Relaxed point defects in Ir4AlGa3 (Im-3m)

Each is one defect in a periodic cell, named by the atoms that it adds and removes. Nearby atoms may have rearranged, and its site needn't be the most stable one. Unless it was free, the lattice is the bulk crystal's, which may come from another functional.

One interstitial H atom (Al4Ga12HIr16), relaxed in r2SCAN with the lattice free:
33
Lattice="-6.4417 -5.8734 -0.0055 -0.0001 5.8789 5.8789 0 5.8678 -5.8678" pbc="T T T"
Ir -4.84 1.431 -4.434
Ir -1.606 4.364 -4.422
Ga -6.44 -0.05 -2.957
Ga -6.44 2.902 -2.96
Al -3.24 2.894 -2.951
Ga -3.18 5.823 -2.947
Ir -4.844 -1.543 -1.484
Ir -4.887 1.421 -1.479
Ir -1.764 1.41 -1.468
Ir -1.596 4.331 -1.478
Ir -4.84 4.376 -1.489
Ir -1.552 7.294 -1.473
Ga -6.44 -2.928 0.035
Al -6.44 -0.055 -0.002
Ga -3.249 -0.05 -0.008
Ga -6.44 2.899 -0.008
Ga -3.26 2.895 -0.007
Al -6.44 5.816 0.005
Ga -3.19 5.824 -0.003
Ga -3.18 8.768 -0.002
Ir -4.774 -1.507 1.449
Ir -1.599 1.436 1.44
Ir -4.844 1.426 1.485
Ir -4.833 4.369 1.452
Ir -1.666 4.366 1.455
Ir -1.596 7.299 1.49
Ga -6.44 -0.093 2.87
Ga -6.44 2.918 2.904
Al -3.199 2.899 2.922
Ga -3.26 5.829 2.926
H -6.44 1.39 4.431
Ir -4.675 1.416 4.405
Ir -1.599 4.382 4.385
